Relaxed structures: amorphous SiO2/HfO2 with an oxide layer of 75% Dy and 25% In

Each slab has the added oxide between SiO2 below and HfO2 above. Learned potentials melted, quenched and relaxed it. DFT then relaxed only its middle, for up to 12 steps.

A slab (Dy6Hf24In2O108Si24), relaxed in r2SCAN:
164
Lattice="10.5 0 0 0 10.5 0 0 0 29" pbc="T T F"
O 10.209 9.089 5.347
O 7.659 10.104 5.337
O 9.969 1.146 5.435
O 5.078 9.391 5.412
O 5.818 1.536 5.452
O 4.571 6.675 5.528
O 2.568 8.235 5.547
O 1.618 2.688 5.698
Si 6.171 0 5.913
O 4.926 4.071 5.899
O 2.42 5.132 5.939
Si 9.177 10.267 5.867
Si 4.148 8.184 6.002
O 7.561 3.459 6.087
Si 1.2 8.951 6.061
O 1.77 10.483 6.073
Si 0.911 1.338 6.204
Si 6.017 2.934 6.291
Si 4.015 5.354 6.316
Si 1.333 4.062 6.532
O 10.188 4.301 6.539
Si 8.727 3.839 7.176
O 0.701 8.116 7.365
O 6.209 0.022 7.543
O 9.097 10.41 7.508
O 4.386 8.223 7.624
O 0.667 1.459 7.803
O 5.759 2.565 7.862
O 4.184 5.686 7.925
O 8.077 5.046 8.037
O 8.884 2.545 8.149
O 1.819 3.884 8.054
Si 9.695 1.157 8.393
Si 5.887 1.155 8.653
Si 4.749 7.035 8.685
O 6.361 6.863 8.895
Si 0.97 7.788 8.9
O 1.802 6.356 9.063
O 4.561 0.644 9.426
Si 1.482 4.763 9.394
Si 7.22 5.574 9.36
O 10.027 7.554 9.553
O 1.891 8.825 9.747
O 6.981 1.55 9.8
O 9.652 0.575 9.888
O 10.449 4.925 9.93
O 6.097 4.65 10.095
O 4.138 7.322 10.118
O 2.232 3.972 10.562
O 8.223 6.004 10.571
Si 9.8 6.296 10.573
Si 3.005 8.251 10.76
Si 4.328 0.547 11.025
O 3.052 1.454 11.404
Si 6.95 1.903 11.402
O 3.864 9.499 11.364
Si 9.461 0.394 11.508
Si 5.697 4.558 11.709
O 5.665 0.966 11.811
Si 2.87 3.084 11.763
O 8.457 1.639 11.934
O 4.341 3.696 11.878
O 10.49 6.75 11.959
O 2.567 7.359 12.048
O 6.821 3.381 12.122
O 8.557 9.655 12.12
O 0.343 0.545 12.2
O 5.602 5.926 12.51
Si 1.2 7.112 13.022
O 2.035 2.949 13.096
Dy 4.872 7.961 13.266
Dy 1.989 0.258 13.413
Si 7.979 9.595 13.677
O 1.187 8.516 13.834
O 6.914 8.37 13.859
O 4.088 10.087 13.905
O 7.196 0.468 14.078
O 1.189 5.932 14.113
Dy 7.883 2.626 14.596
O 9.17 9.266 14.726
O 5.77 2.83 14.767
Dy 1.459 3.764 15.023
O 1.128 1.047 15.196
Dy 5.223 0.694 15.348
O 9.714 3.77 15.33
O 4.751 7.619 15.314
Dy 0.129 7.496 15.728
O 3.518 2.206 15.757
O 8.608 6.468 15.812
In 6.837 7.447 15.908
In 9.855 0.23 16.06
O 3.207 4.83 16.062
O 8.069 1.249 16.358
Hf 4.997 3.844 16.355
O 7.285 3.667 16.653
O 2.115 7.19 16.708
O 3.521 10.056 16.837
Hf 8.911 4.778 16.925
O 5.811 5.778 16.944
Hf 2.369 1.22 16.997
Hf 3.803 8.049 16.993
O 10.407 9.025 17.189
O 1.463 3.355 17.309
O 6.296 9.027 17.251
O 5.535 2.09 17.494
O 0.119 5.845 17.647
O 0.448 0.966 17.681
Hf 2.351 5.308 17.869
Hf 7.6 2.018 18.137
O 9.236 3.171 18.449
O 4.134 4.226 18.419
O 3.865 6.746 18.534
O 8.043 5.78 18.596
O 8.569 0.283 18.797
O 2.932 1.782 18.855
Hf 5.766 5.831 18.977
Hf 0.581 2.598 19.074
Hf 7.022 9.401 19.096
Hf 10.357 9.693 19.103
Hf 4.7 2.471 19.339
O 8.755 8.299 19.314
Hf 9.747 6.541 19.404
O 6.24 0.881 19.605
O 6.277 3.977 19.699
O 1.256 4.436 19.68
O 6.238 7.677 19.736
O 0.788 7.866 19.671
O 0.864 0.748 19.908
O 4.987 2.53 21.384
O 10.237 2.528 21.38
O 4.99 6.029 21.383
O 10.242 6.031 21.383
O 4.99 9.531 21.384
O 10.24 9.533 21.383
O 2.265 2.53 21.582
O 7.516 2.529 21.579
O 2.269 6.028 21.581
O 7.518 6.029 21.578
O 2.268 9.53 21.581
O 7.517 9.53 21.587
Hf 1.155 0.778 21.866
Hf 6.405 0.779 21.869
Hf 1.155 4.279 21.867
Hf 6.404 4.279 21.866
Hf 1.157 7.779 21.866
Hf 6.406 7.779 21.868
Hf 3.74 2.529 22.971
Hf 8.992 2.528 22.967
Hf 3.743 6.027 22.97
Hf 8.991 6.028 22.968
Hf 3.742 9.529 22.969
Hf 8.995 9.528 22.971
O 5.038 0.781 23.342
O 10.29 0.78 23.34
O 5.038 4.278 23.34
O 10.287 4.279 23.337
O 5.039 7.777 23.341
O 10.289 7.78 23.339
O 2.597 0.779 23.393
O 7.848 0.781 23.395
O 2.596 4.28 23.395
O 7.846 4.279 23.39
O 2.598 7.78 23.392
O 7.848 7.776 23.394

A slab (Dy6Hf24In2O108Si24), relaxed in r2SCAN:
164
Lattice="10.5 0 0 0 10.5 0 0 0 30" pbc="T T F"
O 7.376 3.233 5.366
O 6.539 0.26 5.774
Si 7.037 1.801 6.151
O 9.09 5.178 6.266
O 6.461 5.6 6.32
Si 7.638 4.477 6.407
O 8.537 1.467 6.679
O 10.352 9.984 6.735
O 4.227 7.091 6.78
O 6.605 8.215 6.838
O 5.668 2.308 6.891
O 0.634 2.072 6.959
O 10.481 7.232 6.994
Si 6.073 9.755 6.99
Si 5.798 6.813 7.149
O 4.453 9.65 7.127
Si 9.944 0.983 7.265
O 2.06 8.692 7.261
O 3.15 3.108 7.356
O 0.946 4.693 7.368
Si 10.15 5.696 7.391
Si 0.469 8.68 7.511
Si 3.575 8.362 7.597
Si 1.544 3.213 7.697
O 7.687 3.846 7.905
Si 4.573 2.698 8.017
O 6.627 10.364 8.406
O 5.784 6.479 8.756
O 9.738 0.863 8.866
O 5.279 3.87 8.931
O 9.519 5.755 8.884
O 4.537 1.378 8.973
O 0.088 8.867 9.093
O 3.736 7.984 9.186
O 1.504 2.949 9.285
Si 6.876 3.673 9.289
Si 5.978 0.838 9.538
O 6.955 2.113 9.766
Si 4.844 7.042 9.949
Si 10.205 10.262 9.936
O 9.693 3.414 10.283
O 7.496 4.713 10.327
Si 9.127 4.982 10.309
Si 0.531 2.505 10.483
O 0.675 0.854 10.74
O 4.234 5.828 10.838
O 5.883 0.113 10.993
O 5.715 7.962 10.953
O 9.067 9.863 10.969
O 9.443 5.86 11.596
O 1.148 3.126 11.82
Si 5.943 9.213 11.935
Si 3.706 5.804 12.382
O 2.513 6.856 12.419
O 7.414 8.98 12.65
Si 8.908 9.711 12.589
O 3.186 4.325 12.903
O 9.891 8.47 13.011
O 4.863 9.587 13.03
Dy 4.787 1.258 13.139
O 6.085 2.91 13.079
Si 1.997 3.261 13.134
O 4.97 6.162 13.345
O 9.063 0.59 13.371
O 2.607 1.807 13.547
Dy 8.65 6.529 13.473
In 1.254 7.821 13.56
O 8.208 4.389 13.917
Si 6.864 3.592 14.289
O 0.892 3.655 14.291
O 0.153 6.243 14.603
Dy 9.465 2.12 14.844
Si 5.435 6.111 14.901
O 1.898 9.139 14.936
O 6.89 6.835 15.03
O 4.53 1.093 15.239
O 5.749 4.492 15.217
Hf 2.426 0.678 15.365
O 7.305 2.437 15.39
Si 0.585 4.88 15.395
O 8.974 8.758 15.733
O 0.487 0.878 15.773
O 4.371 6.843 15.862
O 9.914 4.202 16.282
O 1.914 5.069 16.286
In 7.394 8.103 16.697
Dy 0.342 8.93 16.677
Dy 5.483 2.385 16.755
O 2.746 2.168 16.86
O 2.747 10.026 17.037
Hf 3.739 8.153 17.262
O 5.662 9.11 17.288
Hf 2.429 3.923 17.825
O 4.449 4.141 17.817
O 9.968 7.145 17.964
O 1.928 7.714 18.027
O 6.954 1.336 18.235
O 7.294 3.934 18.236
Dy 9.204 5.06 18.211
O 7.345 6.65 18.385
Hf 2.29 0.734 18.581
O 1.093 2.4 18.635
O 4.485 6.811 18.615
O 0.342 10.204 18.588
O 4.346 1.377 18.693
Hf 5.835 5.207 18.881
O 8.103 9.453 18.877
Hf 5.845 10.248 19.001
O 0.85 4.988 19.09
O 3.841 9.368 19.237
Hf 0.709 7.048 19.565
Si 9.534 10.004 19.559
Hf 7.557 2.447 19.788
O 9.34 3.422 19.913
O 2.839 3.766 19.957
Hf 7.898 7.659 20.146
O 5.897 3.613 20.232
O 6.133 8.744 20.324
O 9.233 0.832 20.441
Hf 4.264 2.473 20.414
Hf 0.764 3.281 20.37
Hf 4.291 7.759 20.37
O 9.833 8.603 20.362
O 9.337 6.181 20.496
O 6.022 1.075 20.645
O 2.488 1.204 20.604
O 5.976 6.282 20.633
O 2.498 6.804 20.641
O 0.741 4.588 22.231
O 4.235 4.588 22.23
O 7.738 4.593 22.225
O 0.735 9.839 22.228
O 4.244 9.84 22.226
O 7.734 9.841 22.228
O 0.737 1.864 22.428
O 4.24 1.864 22.422
O 7.738 1.869 22.413
O 0.74 7.114 22.424
O 4.238 7.116 22.42
O 7.737 7.116 22.421
Hf 5.99 0.748 22.71
Hf 2.487 0.751 22.711
Hf 9.485 0.751 22.712
Hf 2.488 5.999 22.716
Hf 5.987 6 22.711
Hf 9.487 6.002 22.711
Hf 0.738 3.337 23.815
Hf 4.239 3.333 23.813
Hf 7.737 3.335 23.807
Hf 0.738 8.585 23.811
Hf 4.239 8.585 23.811
Hf 7.737 8.586 23.812
O 2.489 2.186 24.239
O 5.992 2.184 24.236
O 9.483 2.187 24.238
O 2.487 4.627 24.189
O 5.986 4.626 24.181
O 9.486 4.629 24.183
O 2.489 7.437 24.239
O 5.986 7.435 24.238
O 9.487 7.437 24.237
O 2.488 9.878 24.18
O 5.987 9.877 24.186
O 9.482 9.878 24.183

A slab (Dy6Hf24In2O108Si24), relaxed in r2SCAN:
164
Lattice="10.5 0 0 0 10.5 0 0 0 29" pbc="T T F"
O 6.931 1.698 5.081
O 6.355 4.455 5.311
O 7.755 9.486 5.305
O 8.863 3.273 5.43
O 6.727 7.056 5.58
Si 7.271 3.165 5.725
O 9.401 7.14 5.668
Si 6.895 0.259 5.883
O 0.881 2.665 5.918
O 5.298 10.439 5.885
O 4.234 6.1 5.995
Si 8.002 7.991 5.967
Si 5.842 5.8 6.126
O 1.516 6.285 6.134
O 3.029 1.208 6.503
O 3.01 3.944 6.525
Si 10.006 3.238 6.567
Si 2.876 5.554 6.719
Si 10.464 6.344 6.674
Si 2.219 2.569 6.837
O 10.113 4.796 7.013
Si 4.367 0.51 7.088
O 7.133 3.147 7.338
O 7.339 0.576 7.441
O 8.03 8.326 7.552
O 6.109 5.636 7.713
O 9.803 2.257 7.886
O 5.075 1.674 7.991
O 10.271 7.116 8.098
O 4.183 9.731 8.05
Si 6.678 1.872 8.208
O 2.779 5.827 8.319
O 1.797 2.549 8.417
Si 8.895 7.682 8.756
O 1.682 9.716 8.916
Si 0.331 2.295 9.104
Si 6.503 5.842 9.255
Si 3.234 9.403 9.36
O 7.775 6.839 9.549
O 9.564 8.901 9.664
O 7.079 1.923 9.784
Si 3.453 6.285 9.769
O 3.21 7.87 9.794
O 0.028 0.906 9.912
O 7.105 4.49 9.861
O 5.085 6.182 9.935
Si 0.411 9.792 9.945
O 10.332 3.513 10.055
Si 6.526 3.234 10.65
O 3.763 10.194 10.675
O 4.982 3.233 10.868
O 2.787 5.599 11.085
O 1.855 2.755 11.403
O 0.974 9.575 11.429
Si 0.372 3.437 11.577
O 7.367 3.108 12.046
O 5.937 0.018 12.208
Dy 7.939 0.764 12.228
Si 4.355 10.33 12.218
In 1.437 0.887 12.295
O 0.356 4.837 12.379
O 10.124 2.329 12.529
Dy 3.669 3.416 12.52
In 1.732 6.432 12.734
O 3.534 1.133 12.796
O 9.128 9.774 13.012
O 3.841 9.09 13.187
O 0.401 7.769 13.589
Si 7.032 3.235 13.661
O 3.589 6.551 13.787
Si 10.37 9.289 13.881
O 5.453 3.359 13.989
O 7.41 1.714 14.133
O 0.982 10.494 14.107
O 7.976 4.361 14.332
O 2.343 3.215 14.355
Si 3.588 8.052 14.42
Dy 10.493 4.057 14.484
O 1.407 5.686 14.819
O 2.311 8.274 15.393
O 9.864 8.98 15.439
O 10.085 2.176 15.523
O 4.854 8.11 15.496
Dy 1.93 1.394 15.659
Dy 5.768 1.58 15.732
O 9.638 5.609 15.897
O 3.894 0.316 15.976
Dy 3.087 4.719 15.955
Hf 0.629 7.166 15.95
O 7.396 7.282 16.133
Hf 7.808 5.114 16.312
O 5.599 5.547 16.278
O 6.553 9.954 16.293
Si 5.79 7.141 16.376
O 7.635 2.96 16.588
Si 9.052 2.156 16.717
O 4.358 3.004 16.75
Hf 8.307 9.167 16.734
O 1.515 3.435 16.772
O 8.896 0.617 17.213
O 1.853 6.371 17.43
Hf 4.723 9.778 17.413
O 9.682 7.738 17.579
O 1.526 0.963 17.831
O 5.49 7.659 17.904
O 5.475 1.006 18.096
O 9.686 2.702 18.162
O 8.243 5.138 18.319
Hf 1.463 2.899 18.645
Hf 4.696 2.788 18.652
O 3.044 4.226 18.842
O 3.335 9.418 18.8
O 8.066 9.493 18.84
O 5.817 4.355 19.148
Hf 9.13 0.716 19.334
Hf 2.026 5.929 19.371
Hf 1.941 0.007 19.544
Hf 5.686 6.237 19.493
Hf 9.279 7.973 19.451
O 0.448 4.442 19.583
O 0.046 9.661 19.612
O 3.227 1.796 19.727
Hf 8.987 3.982 19.659
O 7.838 2.171 19.951
O 3.814 6.762 19.983
O 0.463 7.058 20.049
O 7.437 7.078 20.04
O 0.365 1.691 20.071
O 2.11 0.456 21.643
O 5.613 0.457 21.642
O 9.108 0.451 21.64
O 2.104 5.705 21.641
O 5.611 5.708 21.638
O 9.114 5.701 21.639
O 2.111 2.982 21.831
O 5.61 2.983 21.829
O 9.11 2.977 21.835
O 2.111 8.232 21.832
O 5.61 8.234 21.83
O 9.112 8.228 21.832
Hf 0.361 1.863 22.124
Hf 3.86 1.866 22.124
Hf 7.359 1.864 22.125
Hf 0.36 7.112 22.125
Hf 3.859 7.117 22.121
Hf 7.359 7.115 22.119
Hf 2.11 4.449 23.223
Hf 9.11 4.448 23.223
Hf 5.61 4.45 23.22
Hf 2.111 9.699 23.224
Hf 5.611 9.7 23.223
Hf 9.11 9.697 23.223
O 0.358 0.489 23.595
O 3.86 0.491 23.595
O 7.361 0.491 23.599
O 0.361 3.298 23.65
O 3.861 3.3 23.649
O 7.357 3.301 23.65
O 0.357 5.739 23.6
O 3.858 5.741 23.591
O 7.36 5.742 23.591
O 7.359 8.549 23.646
O 0.361 8.548 23.651
O 3.861 8.549 23.651

A slab (Dy6Hf24In2O108Si24), relaxed in r2SCAN:
164
Lattice="10.5 0 0 0 10.5 0 0 0 29" pbc="T T F"
O 0.493 5.216 5.006
O 2.573 7.153 5.194
O 10.473 7.84 5.449
O 10.097 2.412 5.61
Si 1.056 6.641 5.632
O 5.292 7.533 5.714
O 3.752 9.564 5.746
O 7.954 8.522 5.859
Si 0.107 3.94 5.998
Si 3.743 7.962 6.046
O 7.368 5.939 6.074
O 5.491 1.182 6.213
Si 6.806 7.455 6.33
O 10.063 10.273 6.337
Si 9.496 8.738 6.402
O 2.925 1.389 6.485
Si 4.159 0.345 6.638
O 8.011 1.134 6.746
Si 9.605 1.288 6.718
O 1.523 3.655 6.702
O 6.892 3.44 6.867
O 9.396 4.462 6.936
Si 6.64 1.864 7.144
Si 7.82 4.749 7.099
O 1.114 6.364 7.224
Si 2.595 2.684 7.376
O 3.295 7.754 7.611
O 3.906 3.559 7.695
O 6.683 7.696 7.941
O 9.544 8.254 7.963
O 10.08 1.79 8.212
O 5.128 5.672 8.163
O 4.412 10.347 8.175
Si 2.109 6.927 8.356
O 7.615 5.301 8.618
O 6.284 1.548 8.709
O 2.072 2.208 8.812
Si 4.027 4.717 8.816
Si 6.416 6.373 8.826
O 2.712 5.615 9.086
Si 5.238 0.487 9.379
Si 0.536 2.353 9.404
O 1.319 7.848 9.37
Si 10.191 7.905 9.424
O 0.331 3.909 9.83
O 9.697 6.442 9.954
O 5.99 9.749 10.109
O 4.571 4.262 10.267
O 6.504 6.823 10.348
O 10.048 9.243 10.362
O 4.249 1.141 10.502
O 0.201 1.36 10.672
Si 9.787 4.908 10.651
O 8.495 3.984 10.843
O 2.083 10.148 11.091
Si 0.461 10.323 11.192
Si 3.381 0.418 11.709
Si 6.036 9.731 11.723
Si 4.639 4.502 11.885
Si 6.608 6.796 11.948
Dy 7.555 2.59 12.138
O 7.063 0.386 12.157
O 10.316 5.282 12.167
O 5.196 6.059 12.306
O 4.49 9.816 12.287
O 6.62 8.371 12.405
O 5.699 3.455 12.46
O 3.201 4.64 12.567
O 7.853 6.079 12.615
O 10.471 10.149 12.742
O 3.008 1.352 12.96
O 9.816 7.708 13.131
Si 9.389 6.142 13.233
Dy 3.399 6.806 13.732
O 1.848 8.388 13.716
Si 0.333 8.833 13.779
Dy 8.096 10.126 14.06
O 7.998 1.976 14.199
Dy 2.521 3.451 14.335
O 9.426 5.555 14.689
In 3.847 0.595 14.79
O 6.105 0.119 15.012
O 4.509 2.609 15.074
O 2.614 5.453 15.087
O 10.088 9.363 15.115
O 4.947 6.991 15.203
O 0.731 3.044 15.399
O 7.66 8.441 15.361
Hf 6.408 2.194 15.522
O 3.916 9.333 15.798
In 9.433 3.906 15.882
Hf 5.773 8.553 16.143
O 2.36 0.882 16.233
O 7.412 3.701 16.435
Dy 3.424 6.111 16.993
Hf 9.044 8.849 16.958
O 6.362 1.598 17.387
O 1.935 7.885 17.398
Hf 2.741 9.744 17.457
O 9.763 0 17.648
Dy 1.482 2.506 17.574
O 7.133 9.322 17.71
O 10.098 3.652 17.828
O 4.853 7.764 17.796
O 2.54 4.315 17.904
O 5.036 4.476 18.085
O 9.892 7.545 18.088
O 4.289 0.286 18.371
Hf 6.594 3.394 18.484
O 1.601 0.552 18.756
Hf 6.412 0.258 18.974
Hf 1.04 7.587 19.279
O 7.91 4.469 19.392
O 2.896 6.346 19.409
O 8.111 1.048 19.474
Hf 10.01 0.513 19.587
Hf 3.727 4.425 19.642
O 2.833 8.985 19.617
Hf 9.776 4.212 19.711
Hf 4.489 7.646 19.775
O 2.894 2.584 19.859
Hf 3.254 0.694 20.015
O 5.679 2.241 19.968
O 0.359 5.832 20.148
O 0.133 2.384 20.155
O 0.224 9.24 20.222
O 5.602 9.356 20.234
O 5.273 5.846 20.265
O 9.515 4.093 21.847
O 9.512 7.592 21.848
O 4.263 0.595 21.855
O 9.514 0.592 21.851
O 4.263 4.098 21.857
O 4.263 7.594 21.857
O 6.793 0.591 22.041
O 6.793 4.091 22.042
O 6.79 7.589 22.049
O 1.543 0.591 22.054
O 1.544 4.09 22.051
O 1.543 7.593 22.052
Hf 0.43 2.34 22.336
Hf 5.678 2.34 22.332
Hf 0.431 5.841 22.332
Hf 5.676 5.838 22.34
Hf 0.43 9.34 22.335
Hf 5.678 9.341 22.334
Hf 3.017 0.591 23.442
Hf 8.264 0.589 23.433
Hf 3.016 4.091 23.443
Hf 8.266 4.088 23.432
Hf 3.016 7.591 23.444
Hf 8.267 7.587 23.433
O 4.313 2.344 23.809
O 9.562 2.343 23.807
O 4.313 5.842 23.819
O 9.562 5.838 23.804
O 4.315 9.343 23.813
O 9.562 9.337 23.807
O 1.871 2.341 23.868
O 7.12 2.338 23.856
O 1.87 5.841 23.863
O 7.121 5.837 23.861
O 1.872 9.341 23.867
O 7.121 9.342 23.856

A slab (Dy6Hf24In2O108Si24), relaxed in r2SCAN:
164
Lattice="10.5 0 0 0 10.5 0 0 0 29" pbc="T T F"
O 1.396 0.926 5.183
O 4.021 1.155 5.224
O 2.792 8.955 5.23
O 6.609 2.054 5.378
O 0.823 3.657 5.488
Si 2.76 0.124 5.643
O 9.337 1.757 5.63
O 4.261 6.503 5.68
O 4.731 3.863 5.753
Si 0.438 2.083 5.873
Si 5.057 2.26 5.911
O 1.676 6.366 6.077
Si 2.963 7.455 6.06
O 9.622 5.495 6.289
Si 7.914 2.068 6.383
Si 0.707 5.04 6.427
Si 5.08 5.308 6.478
O 6.716 5.609 6.491
O 8.079 3.522 7.087
Si 8.201 5.135 7.06
O 2.84 0.066 7.262
O 0.707 1.94 7.455
O 5.08 1.998 7.524
O 3.342 8.028 7.537
O 7.493 1.018 7.574
O 5.368 9.921 7.837
O 1.086 4.467 7.939
O 4.499 5.243 8.007
Si 3.788 9.513 8.03
Si 6.01 0.874 8.253
O 8.447 5.785 8.517
Si 0.792 3.009 8.658
O 1.786 2.024 9.604
Si 4.49 5.659 9.57
O 9.108 8.153 9.625
O 3.579 9.568 9.608
O 6.005 1.243 9.804
O 10.112 3.287 9.819
Si 9.153 6.528 9.786
O 5.172 7.178 9.764
O 0.338 10.178 9.817
O 2.906 5.85 9.986
O 0.206 6.108 10.069
O 8.354 0.179 10.238
O 5.301 4.613 10.441
Si 9.477 9.521 10.438
Si 1.205 0.838 10.577
Si 1.629 6.482 10.751
O 1.69 8.096 10.754
Si 6.899 0.412 10.871
O 6.258 9.431 10.91
Si 2.854 9.165 10.98
O 8.296 6.078 11.081
Si 5.445 8.085 11.06
O 2.326 0.087 11.5
Si 10.413 3.039 11.452
O 0.156 1.455 11.631
O 1.37 3.718 11.663
O 4.027 8.418 11.867
O 9.489 9.203 12.026
O 6.78 1.326 12.177
Dy 5.741 3.509 12.223
O 6.186 7.213 12.193
O 1.761 6.103 12.342
Si 7.579 6.365 12.494
O 9.394 3.415 12.643
O 3.783 4.502 12.698
Si 2.162 4.559 12.778
O 6.979 5.062 13.198
O 8.488 7.291 13.45
Si 8.896 8.886 13.521
Dy 4.397 6.517 13.65
O 4.973 2.214 13.892
O 7.596 9.764 13.957
Hf 6.6 1.094 14.27
Si 9.32 3.124 14.325
O 1.796 4.148 14.28
O 7.751 2.665 14.608
O 10.039 9.137 14.619
O 10.233 1.862 14.802
O 9.513 4.559 15.04
O 2.181 10.167 14.981
O 2.863 6.832 15.091
In 3.655 3.361 15.155
O 5.003 4.894 15.209
O 5.754 7.169 15.153
Hf 0.436 0.113 15.569
O 5.663 0.18 15.716
Dy 7.296 5.268 15.81
Dy 0.915 5.581 15.943
Dy 6.704 8.734 16.335
In 3.675 10.489 16.288
O 2.72 2.002 16.41
O 8.417 7.153 16.441
Hf 4.195 6.477 16.59
O 2.87 4.808 16.799
O 4.592 8.479 17.132
O 8.319 10 17.268
O 7.869 4.061 17.514
O 0.466 9.958 17.485
O 0.49 4.223 17.732
O 5.83 5.838 17.744
O 0.541 6.888 17.713
Hf 9.409 8.147 17.882
Hf 2.228 3.2 18.023
O 3.813 0.027 18.289
O 3.323 6.798 18.518
O 4.139 3.346 18.646
O 7.323 8.238 18.57
O 6.589 1.541 18.936
Hf 7.941 3.031 19.087
O 9.246 1.397 19.191
Hf 4.06 8.646 19.155
Hf 7.66 10.317 19.189
O 1.877 1.719 19.296
Hf 0.307 5.506 19.281
Hf 0.572 0.25 19.386
Hf 4.255 5.256 19.424
Hf 7.106 6.34 19.397
O 9.152 6.718 19.363
Dy 4.525 1.427 19.639
O 2.225 4.606 19.811
O 9.447 9.397 19.827
O 6.162 4.347 19.923
O 2.225 9.337 19.927
O 5.706 9.738 19.936
O 9.354 4.213 19.957
O 5.397 7.049 19.984
O 0.561 0.31 21.539
O 4.071 0.31 21.541
O 7.56 0.31 21.542
O 0.565 5.561 21.539
O 4.069 5.559 21.54
O 7.563 5.561 21.54
O 0.565 3.03 21.728
O 4.067 3.029 21.73
O 7.569 3.03 21.732
O 0.561 8.281 21.742
O 4.064 8.28 21.739
O 7.559 8.279 21.741
Hf 2.317 4.144 22.017
Hf 5.817 4.147 22.017
Hf 9.316 4.145 22.018
Hf 2.312 9.392 22.023
Hf 5.812 9.397 22.029
Hf 9.309 9.393 22.026
Hf 0.563 1.557 23.122
Hf 4.065 1.558 23.124
Hf 7.565 1.559 23.126
Hf 0.561 6.804 23.128
Hf 4.063 6.805 23.128
Hf 7.559 6.804 23.13
O 2.313 0.258 23.495
O 5.813 0.262 23.505
O 9.31 0.259 23.498
O 2.314 2.7 23.542
O 5.816 2.705 23.543
O 9.318 2.703 23.548
O 2.312 5.505 23.495
O 5.814 5.507 23.499
O 9.313 5.507 23.497
O 2.313 7.948 23.551
O 9.309 7.949 23.553
O 5.81 7.951 23.557

A slab (Dy6Hf24In2O108Si24), relaxed in r2SCAN:
164
Lattice="10.5 0 0 0 10.5 0 0 0 29" pbc="T T F"
O 1.267 0.123 5.142
O 0.49 7.967 5.246
O 6.557 0.323 5.336
O 2.345 2.781 5.314
O 9.202 10.196 5.383
O 3.813 0.568 5.454
O 9.549 5.747 5.635
O 5.148 8.707 5.743
Si 0.176 9.542 5.714
Si 2.338 1.19 5.771
O 1.743 5.409 5.799
O 7.135 4.186 5.96
O 4.388 4.452 6.027
Si 0.481 6.482 6.032
Si 5.132 10.328 5.999
O 7.004 6.656 6.055
Si 2.765 4.144 6.169
Si 8.097 5.47 6.335
Si 7.849 10.387 6.267
Si 6.256 7.944 6.674
Si 5.749 4.013 6.85
O 7.51 8.94 6.938
O 0.181 9.492 7.328
O 1.971 1.234 7.355
O 5.652 2.505 7.404
O 7.8 0.941 7.529
O 5.297 0.058 7.625
O 0.517 6.892 7.606
O 2.685 3.723 7.739
O 8.501 5.274 7.911
O 5.387 7.601 8.005
Si 6.307 1.23 8.176
O 5.978 4.854 8.241
Si 0.326 8.301 8.396
Si 2.272 2.344 8.485
Si 7.346 5.234 9.052
O 9.448 8.197 9.201
Si 4.507 7.465 9.31
O 1.58 8.7 9.32
O 3.521 1.888 9.408
O 0.929 2.373 9.375
O 6.412 1.169 9.772
O 3.843 6.166 9.825
O 7.319 6.695 9.803
O 4.002 8.787 10.027
O 7.704 4.109 10.134
Si 8.612 7.554 10.417
Si 2.453 9.07 10.643
Si 0.811 2.764 10.943
O 0.422 4.334 10.901
Si 3.337 1.523 10.985
O 2.519 0.115 11.085
O 9.612 6.515 11.146
Si 6.298 1.114 11.422
O 8.15 8.718 11.365
O 2.329 2.662 11.565
O 4.74 1.538 11.726
Si 7.458 3.871 11.722
O 10.318 1.891 11.824
Dy 2.831 6.137 11.826
O 1.886 8.152 11.831
O 7.27 2.305 11.967
Si 10.079 5.228 11.971
O 6.118 4.704 12.122
O 6.59 10.281 12.203
O 8.776 4.422 12.524
O 4.38 7.345 12.583
Si 7.825 9.227 12.935
O 0.735 5.603 13.042
O 3.618 4.656 13.229
Si 5.229 4.625 13.488
O 8.526 0.101 13.702
Hf 10.157 1.349 13.743
O 8.995 8.182 13.651
O 6.638 8.324 13.73
Si 5.244 7.553 13.897
Dy 0.579 8.085 14.046
O 5.672 3.295 14.263
O 5.619 5.961 14.398
O 1.252 2.469 14.545
O 0.799 10.343 14.526
Hf 1.885 4.509 14.744
O 9.111 2.311 15.149
O 2.063 6.516 15.052
O 4.588 8.11 15.268
O 3.711 1.307 15.592
In 7.821 0.89 15.908
O 10.162 7.854 15.949
Hf 1.869 0.864 15.966
O 0.379 4.684 16.003
Dy 8.06 7.762 15.976
Hf 5.016 2.934 16.061
O 3.397 4.217 16.066
O 7.038 9.565 16.209
Dy 4.837 9.989 16.474
Dy 4.615 6.164 16.607
O 5.988 1.391 16.779
O 6.143 4.316 16.933
In 9.792 3.305 17.008
Dy 0.977 6.62 17.035
O 2.641 9.854 17.086
O 1.035 1.883 17.491
O 6.491 6.947 17.523
O 8.568 1.753 17.666
O 3.017 6.874 17.817
O 8.786 4.962 18.123
O 8.515 8.531 18.316
O 0.87 8.396 18.489
O 4.848 9.063 18.52
O 1.009 5.15 18.714
O 4.705 5.064 18.834
Hf 6.74 5.063 18.785
Hf 2.822 8.737 18.91
Hf 6.692 8.458 19.159
Hf 1.145 1.635 19.546
Hf 2.897 5.228 19.503
Hf 8.361 1.58 19.59
O 10.019 0.332 19.718
O 10.021 2.913 19.694
Hf 9.937 8.747 19.712
Hf 9.899 5.014 19.856
O 2.322 3.287 20.044
O 7.423 3.439 19.957
O 7.063 6.719 20.024
O 7.393 10.306 19.997
O 2.249 10.426 19.965
O 2.554 7.044 20.184
O 9.723 6.879 20.287
O 0.783 1.619 21.684
O 6.03 1.625 21.69
O 0.775 5.123 21.688
O 6.027 5.119 21.675
O 0.776 8.613 21.69
O 6.03 8.614 21.683
O 3.308 1.617 21.883
O 8.556 1.621 21.878
O 3.301 5.119 21.877
O 8.554 5.121 21.887
O 3.304 8.617 21.878
O 8.555 8.622 21.891
Hf 2.191 3.368 22.168
Hf 7.44 3.372 22.168
Hf 2.187 6.868 22.172
Hf 7.442 6.87 22.168
Hf 2.192 10.367 22.169
Hf 7.443 10.371 22.174
Hf 4.776 1.619 23.273
Hf 10.027 1.621 23.267
Hf 4.777 5.118 23.26
Hf 10.025 5.12 23.276
Hf 4.776 8.616 23.265
Hf 10.028 8.62 23.277
O 0.82 3.372 23.64
O 6.07 3.375 23.64
O 0.819 6.871 23.65
O 6.069 6.865 23.636
O 0.821 10.37 23.64
O 6.069 10.368 23.641
O 3.629 3.37 23.694
O 8.878 3.369 23.697
O 3.629 6.868 23.692
O 8.877 6.871 23.702
O 3.629 10.366 23.696
O 8.88 10.377 23.702
